Relaxed crystal structures

AlBO3 (C2/c), relaxed in r2SCAN:
{"group": "C2/c", "cell": {"a": 5.102, "b": 8.654, "c": 9.648, "beta": 87.29}, "sites": [["Al", "8f", 0.1522, 0.3239, 0.125], ["B", "8f", 0.1601, 0.6636, 0.125], ["O", "8f", 0.429, 0.2075, 0.0634], ["O", "8f", 0.8075, 0.2822, 0.182], ["O", "8f", 0.2348, 0.5178, 0.1294]]}

BAsO3 (P212121), relaxed in r2SCAN:
{"group": "P2_12_12_1", "cell": {"a": 8.452, "b": 6.768, "c": 4.899}, "sites": [["As", "4a", 0.4007, 0.1704, 0.3663], ["B", "4a", 0.1438, 0.2389, 0.9979], ["O", "4a", 0.1754, 0.0751, 0.8402], ["O", "4a", 0.237, 0.2941, 0.2138], ["O", "4a", 0.0191, 0.3606, 0.939]]}

BAsO3 (Cc), relaxed in r2SCAN:
{"group": "Cc", "cell": {"a": 7.679, "b": 4.968, "c": 7.827, "beta": 111.73}, "sites": [["As", "4a", 0.219, 0.8993, 0.761], ["B", "4a", 0.023, 0.7082, 0.0013], ["O", "4a", 0.0436, 0.8294, 0.8537], ["O", "4a", 0.8892, 0.5121, 0.9758], ["O", "4a", 0.1214, 0.7751, 0.1818]]}

BAsO3 (Pna21), relaxed in r2SCAN:
{"group": "Pna2_1", "cell": {"a": 8.346, "b": 5.275, "c": 6.219}, "sites": [["As", "4a", 0.8433, 0.9053, 0.49], ["B", "4a", 0.9325, 0.7033, 0.0523], ["O", "4a", 0.8569, 0.8313, 0.2137], ["O", "4a", 0.0732, 0.7823, 0.9597], ["O", "4a", 0.8615, 0.4981, 0.9555]]}

BAsO3 (Fdd2), relaxed in r2SCAN:
{"group": "Fdd2", "cell": {"a": 17.417, "b": 12.888, "c": 4.714}, "sites": [["As", "16b", 0.0689, 0.1127, 0.887], ["B", "16b", 0.9337, 0.2044, 0.0499], ["O", "16b", 0.892, 0.2801, 0.1838], ["O", "16b", 0.0097, 0.1892, 0.1215], ["O", "16b", 0.9004, 0.1354, 0.8646]]}

BAsO3 (Cc), relaxed in r2SCAN:
{"group": "Cc", "cell": {"a": 7.777, "b": 4.774, "c": 8.281, "beta": 112.09}, "sites": [["As", "4a", 0.148, 0.6507, 0.786], ["B", "4a", 0.0219, 0.0846, -0.0265], ["O", "4a", 0.0106, 0.8939, 0.8474], ["O", "4a", 0.8665, 0.2446, 0.9505], ["O", "4a", 0.1763, 0.1272, 0.121]]}

BAsO3 (Pna21), relaxed in r2SCAN:
{"group": "Pna2_1", "cell": {"a": 8.906, "b": 5.243, "c": 6.802}, "sites": [["As", "4a", 0.1533, 0.2817, 0.324], ["B", "4a", 0.0858, 0.8948, 0.025], ["O", "4a", 0.1739, 0.0323, 0.1491], ["O", "4a", 0.1574, 0.7282, 0.8992], ["O", "4a", 0.9323, 0.9091, 0.017]]}

BAsO3 (Pna21), relaxed in r2SCAN:
{"group": "Pna2_1", "cell": {"a": 8.66, "b": 7.413, "c": 5.272}, "sites": [["As", "4a", 0.1597, 0.8139, 0.743], ["B", "4a", 0.8935, 0.8575, 0.0109], ["O", "4a", 0.7888, -0.0331, 0.1284], ["O", "4a", 0.8426, 0.7029, 0.8943], ["O", "4a", 0.0485, 0.8989, 1.0088]]}

BAsO3 (Pa-3), relaxed in r2SCAN:
{"group": "Pa-3", "cell": {"a": 7.817}, "sites": [["B", "8c", 0.1078, 0.1078, 0.1078], ["As", "8c", 0.6694, 0.6694, 0.6694], ["O", "24d", 0.4868, 0.7525, 0.5577]]}
